Relaxed crystal structures

Y4Co2Ni2Sn (Immm), relaxed in r2SCAN:
{"group": "Immm", "cell": {"a": 3.767, "b": 25.333, "c": 3.894}, "sites": [["Y", "4g", 0, 0.4259, 0], ["Y", "4h", 0, 0.2997, 0.5], ["Ni", "4g", 0, 0.1093, 0], ["Co", "4h", 0, 0.1636, 0.5], ["Sn", "2a", 0, 0, 0]]}

Y4Ni2CdSn (I4/mcm), relaxed in r2SCAN:
{"group": "I4/mcm", "cell": {"a": 7.371, "c": 14.256}, "sites": [["Y", "16l", 0.181, 0.681, 0.1236], ["Ni", "8h", 0.3849, 0.8849, 0], ["Cd", "4c", 0, 0, 0], ["Sn", "4a", 0, 0, 0.25]]}

Y4Ni2CdSn (I4/mcm), relaxed in BEEF-vdW:
{"group": "I4/mcm", "cell": {"a": 7.407, "c": 14.239}, "sites": [["Y", "16l", 0.176, 0.676, 0.1266], ["Ni", "8h", 0.3807, 0.8807, 0], ["Cd", "4c", 0, 0, 0], ["Sn", "4a", 0, 0, 0.25]]}

Y2Ni2Sn (Immm), relaxed in BEEF-vdW:
{"group": "Immm", "cell": {"a": 4.312, "b": 5.714, "c": 8.275}, "sites": [["Y", "4i", 0, 0, 0.2957], ["Ni", "4g", 0, 0.2894, 0], ["Sn", "2b", 0, 0.5, 0.5]]}

La4Ni2CdSn (I4/mcm), relaxed in r2SCAN:
{"group": "I4/mcm", "cell": {"a": 7.717, "c": 14.952}, "sites": [["La", "16l", 0.1769, 0.6769, 0.1218], ["Ni", "8h", 0.3811, 0.8811, 0], ["Cd", "4c", 0, 0, 0], ["Sn", "4a", 0, 0, 0.25]]}

Th4Ni4Sn4H (R3m), no spin, relaxed in r2SCAN:
{"group": "R3m", "cell": {"a": 9.162, "c": 11.787}, "sites": [["Th", "3a", 0, 0, 0.985], ["Th", "9b", 0.1565, 0.313, 0.3326], ["Ni", "3a", 0, 0, 0.2134], ["Ni", "9b", 0.1651, 0.3302, 0.5796], ["Sn", "3a", 0, 0, 0.5372], ["Sn", "9b", 0.8335, 0.667, 0.1546], ["H", "3a", 0, 0, 0.3507]]}

Sc4Ni2ZnSn (I4/mcm), relaxed in r2SCAN:
{"group": "I4/mcm", "cell": {"a": 6.869, "c": 13.313}, "sites": [["Sc", "16l", 0.1809, 0.6809, 0.1212], ["Ni", "8h", 0.3783, 0.8783, 0], ["Zn", "4c", 0, 0, 0], ["Sn", "4a", 0, 0, 0.25]]}

La4Ni2ZnSn (I4/mcm), relaxed in r2SCAN:
{"group": "I4/mcm", "cell": {"a": 7.573, "c": 14.924}, "sites": [["La", "16l", 0.1799, 0.6799, 0.1243], ["Ni", "8h", 0.3814, 0.8814, 0], ["Sn", "4c", 0, 0, 0], ["Zn", "4a", 0, 0, 0.25]]}

La8Ni4Zn2Sn2H (I-42m), no spin, relaxed in r2SCAN:
{"group": "I-42m", "cell": {"a": 7.588, "c": 14.711}, "sites": [["La", "8i", 0.1715, 0.1715, 0.8797], ["La", "8i", 0.1744, 0.1744, 0.6267], ["Ni", "8i", 0.3801, 0.3801, 0.7488], ["Sn", "4d", 0, 0.5, 0.25], ["Zn", "4c", 0, 0.5, 0], ["H", "2a", 0, 0, 0]]}

Y4Ni2ZnSn (I4/mcm), relaxed in r2SCAN:
{"group": "I4/mcm", "cell": {"a": 7.221, "c": 14.469}, "sites": [["Y", "16l", 0.185, 0.685, 0.1215], ["Ni", "8h", 0.384, 0.884, 0], ["Zn", "4c", 0, 0, 0], ["Sn", "4a", 0, 0, 0.25]]}

Er4Ni2CdSn (I4/mcm), relaxed in r2SCAN:
{"group": "I4/mcm", "cell": {"a": 7.264, "c": 14.038}, "sites": [["Er", "16l", 0.1786, 0.6786, 0.1234], ["Ni", "8h", 0.3822, 0.8822, 0], ["Cd", "4c", 0, 0, 0], ["Sn", "4a", 0, 0, 0.25]]}

La4Ni2CdSn (P21/m), relaxed in r2SCAN:
{"group": "P2_1/m", "cell": {"a": 8.474, "b": 4.518, "c": 11.765, "beta": 91.9}, "sites": [["La", "2e", 0.722, 0.25, 0.5507], ["La", "2e", 0.9446, 0.25, 0.3073], ["La", "2e", 0.2296, 0.25, 0.9361], ["La", "2e", 0.4544, 0.25, 0.1923], ["Ni", "2e", 0.0704, 0.25, 0.5244], ["Ni", "2e", 0.5789, 0.25, 0.9795], ["Sn", "2e", 0.3411, 0.25, 0.6561], ["Cd", "2e", 0.8385, 0.25, 0.8491]]}

La4Ni2CdSn (Pmc21), relaxed in r2SCAN:
{"group": "Pmc2_1", "cell": {"a": 4.455, "b": 12.009, "c": 8.447}, "sites": [["La", "2a", 0, 0.8052, 0.726], ["La", "2a", 0, 0.5631, 0.9577], ["La", "2b", 0.5, 0.7024, 0.2805], ["La", "2b", 0.5, 0.9479, 0.0498], ["Ni", "2a", 0, 0.7769, 0.0816], ["Ni", "2b", 0.5, 0.7278, 0.9332], ["Sn", "2a", 0, 0.9114, 0.3397], ["Cd", "2b", 0.5, 0.5925, 0.6696]]}
